Relaxed surfaces of Rh3Ga4 (P4/mmm)

Miller indices refer to the conventional cell with roughly a = 4.3 Å, c = 6.0 Å. A slab's termination, or an adsorbate's site, needn't be the most stable one. Unless it was free, the lattice is the bulk crystal's, which may come from another functional.

A (100) slab (16 Ga and 12 Rh atoms), relaxed in r2SCAN+rVV10 with the first 14 atoms held:
28
Lattice="4.2249 0 0 0 5.7652 0 0 0 29.1273" pbc="T T F"
Rh 0 0 11.395
Ga 2.112 1.507 11.395
Rh 0 2.883 11.395
Ga 2.112 4.259 11.395
Rh 2.112 0 13.507
Ga 0 1.507 13.507
Ga 0 4.259 13.507
Rh 0 0 15.62
Ga 2.112 1.507 15.62
Rh 0 2.883 15.62
Ga 2.112 4.259 15.62
Rh 2.112 0 17.732
Ga 0 1.507 17.732
Ga 0 4.259 17.732
Ga 2.112 1.444 6.986
Ga 2.112 4.321 6.986
Rh 0 2.883 7.226
Rh 0 0 7.332
Ga 0 1.515 9.269
Ga 0 4.251 9.269
Rh 2.112 0 9.372
Rh 0 0 19.749
Ga 2.112 1.512 19.829
Ga 2.112 4.253 19.829
Rh 0 2.883 19.928
Rh 2.112 0 21.791
Ga 0 1.407 22.058
Ga 0 4.358 22.058

A (100) slab (32 Ga and 24 Rh atoms), relaxed in r2SCAN+rVV10:
56
Lattice="4.2249 0 0 0 11.5304 0 0 0 31.2398" pbc="T T F"
Ga 0 4.343 7.208
Ga 0 7.188 7.208
Rh 2.112 5.765 7.376
Ga 2.112 1.377 9.039
Ga 2.112 10.154 9.039
Rh 0 2.846 9.246
Rh 0 8.685 9.246
Ga 2.112 4.192 9.299
Ga 2.112 7.338 9.299
Rh 0 5.765 9.43
Rh 0 0 9.454
Ga 0 1.485 11.395
Ga 0 4.206 11.372
Rh 2.112 5.765 11.417
Ga 0 7.324 11.372
Ga 0 10.046 11.395
Rh 2.112 0 11.526
Rh 0 2.878 13.477
Ga 2.112 4.256 13.493
Rh 0 5.765 13.478
Ga 2.112 7.275 13.493
Rh 0 8.652 13.477
Rh 0 0 13.576
Ga 2.112 1.507 13.554
Ga 2.112 10.023 13.554
Ga 0 1.515 15.644
Ga 0 4.25 15.596
Rh 2.112 5.765 15.58
Ga 0 7.28 15.596
Ga 0 10.016 15.644
Rh 2.112 0 15.66
Ga 2.112 1.509 17.746
Ga 2.112 4.258 17.686
Rh 0 5.765 17.664
Ga 2.112 7.272 17.686
Ga 2.112 10.021 17.746
Rh 0 0 17.761
Rh 0 2.887 17.763
Rh 0 8.643 17.763
Rh 2.112 5.765 19.714
Rh 2.112 0 19.822
Ga 0 4.28 19.844
Ga 0 7.25 19.844
Ga 0 1.559 19.868
Ga 0 9.971 19.868
Rh 0 0 21.81
Rh 0 5.765 21.786
Ga 2.112 1.573 21.941
Ga 2.112 9.958 21.941
Rh 0 2.919 21.993
Rh 0 8.611 21.993
Ga 2.112 4.389 22.201
Ga 2.112 7.142 22.201
Rh 2.112 0 23.863
Ga 0 1.422 24.032
Ga 0 10.108 24.032

A (112) slab (20 Ga and 15 Rh atoms), relaxed in r2SCAN+rVV10:
35
Lattice="5.975 0 0 0 8.3029 0 0 0 22.7315" pbc="T T F"
Ga 1.47 1.828 7.121
Ga 4.505 1.828 7.121
Ga 1.602 5.949 7.101
Ga 4.373 5.949 7.101
Rh 2.987 3.827 7.263
Rh 2.987 8.086 7.303
Rh 0 3.948 7.358
Ga 1.505 8.013 9.216
Ga 4.47 8.013 9.216
Rh 0 1.79 9.338
Ga 1.524 3.948 9.311
Ga 4.451 3.948 9.311
Rh 0 6.034 9.262
Rh 2.987 1.816 9.408
Ga 1.473 5.878 11.286
Ga 4.502 5.878 11.286
Ga 1.473 1.832 11.446
Ga 4.502 1.832 11.446
Rh 2.987 3.855 11.366
Rh 0 8.006 11.366
Rh 2.987 8.006 11.366
Rh 2.987 5.894 13.324
Ga 1.524 3.762 13.42
Ga 4.451 3.762 13.42
Rh 0 5.92 13.394
Rh 0 1.676 13.469
Ga 1.505 8 13.515
Ga 4.47 8 13.515
Rh 0 3.761 15.374
Rh 2.987 7.927 15.429
Rh 2.987 3.882 15.468
Ga 1.602 1.761 15.631
Ga 4.373 1.761 15.631
Ga 1.47 5.882 15.61
Ga 4.505 5.882 15.61

A (101) slab (32 Ga and 24 Rh atoms), relaxed in r2SCAN+rVV10:
56
Lattice="4.2249 0 0 0 14.2952 0 0 0 27.9713" pbc="T T F"
Rh 0 14.21 7.467
Ga 2.112 1.139 7.79
Ga 0 11.809 7.927
Ga 0 4.735 8.017
Ga 2.112 8.12 8.276
Rh 0 2.358 8.847
Rh 0 9.453 8.901
Rh 2.112 12.932 8.923
Rh 2.112 5.693 8.991
Ga 0 7.012 9.572
Ga 2.112 10.559 9.623
Ga 2.112 3.285 9.72
Ga 0 14.229 9.806
Rh 0 4.6 10.711
Rh 0 11.786 10.668
Ga 0 9.308 11.343
Ga 0 2.171 11.367
Ga 2.112 12.988 11.438
Ga 2.112 5.819 11.478
Rh 2.112 3.348 12.344
Rh 0 6.979 12.252
Rh 2.112 10.506 12.266
Rh 0 14.145 12.293
Ga 2.112 0.917 13.137
Ga 2.112 8.074 13.062
Ga 0 4.604 13.215
Ga 0 11.764 13.174
Rh 0 2.145 14.015
Rh 0 9.308 13.957
Ga 0 6.849 14.756
Ga 2.112 10.536 14.834
Ga 0 13.985 14.797
Ga 2.112 3.38 14.909
Rh 2.112 8.105 15.627
Rh 2.112 0.948 15.705
Rh 0 4.474 15.72
Rh 0 11.604 15.678
Ga 2.112 5.634 16.493
Ga 2.112 12.76 16.533
Ga 0 2.145 16.629
Ga 0 9.282 16.605
Rh 0 6.853 17.26
Rh 0 13.963 17.303
Ga 0 11.519 18.165
Ga 2.112 0.894 18.348
Ga 2.112 8.169 18.251
Ga 0 4.442 18.4
Rh 2.112 5.761 18.981
Rh 2.112 12.817 19.049
Rh 0 2 19.071
Rh 0 9.095 19.124
Ga 2.112 3.333 19.695
Ga 0 6.719 19.955
Ga 0 13.94 20.045
Ga 2.112 10.315 20.181
Rh 0 11.539 20.504

A (201) slab (24 Ga and 18 Rh atoms), relaxed in r2SCAN+rVV10 with the first 16 atoms held:
42
Lattice="4.2249 0 0 0 12.2801 0 0 0 26.241" pbc="T T F"
Ga 0 6.101 11.137
Ga 2.112 12.241 11.137
Rh 0 1.253 11.61
Ga 2.112 2.545 12.084
Ga 0 8.685 12.084
Rh 0 3.96 12.602
Rh 2.112 10.1 12.602
Ga 2.112 5.374 13.121
Ga 0 11.514 13.121
Rh 0 6.666 13.594
Ga 0 1.818 14.067
Ga 2.112 7.958 14.067
Rh 2.112 3.233 14.586
Rh 0 9.373 14.586
Ga 0 4.647 15.104
Ga 2.112 10.788 15.104
Ga 2.112 1.369 7.524
Rh 0 2.724 7.796
Ga 2.112 4.17 7.992
Ga 0 10.214 8.111
Rh 0 5.407 8.805
Ga 2.112 6.814 8.834
Rh 2.112 11.438 8.784
Ga 0 0.577 9.016
Rh 0 8.121 9.575
Ga 0 3.277 10.119
Ga 2.112 9.314 10.14
Rh 2.112 4.654 10.703
Rh 0 10.821 10.708
Rh 0 12.045 15.632
Ga 0 7.233 16.018
Ga 2.112 1.083 16.05
Rh 0 2.503 16.449
Rh 2.112 8.722 16.505
Ga 2.112 3.997 17.086
Ga 0 10.061 17.233
Rh 0 5.17 17.56
Ga 0 0.456 18.132
Ga 2.112 6.608 18.272
Rh 0 7.869 18.267
Rh 2.112 1.88 18.393
Ga 0 3.135 19.022
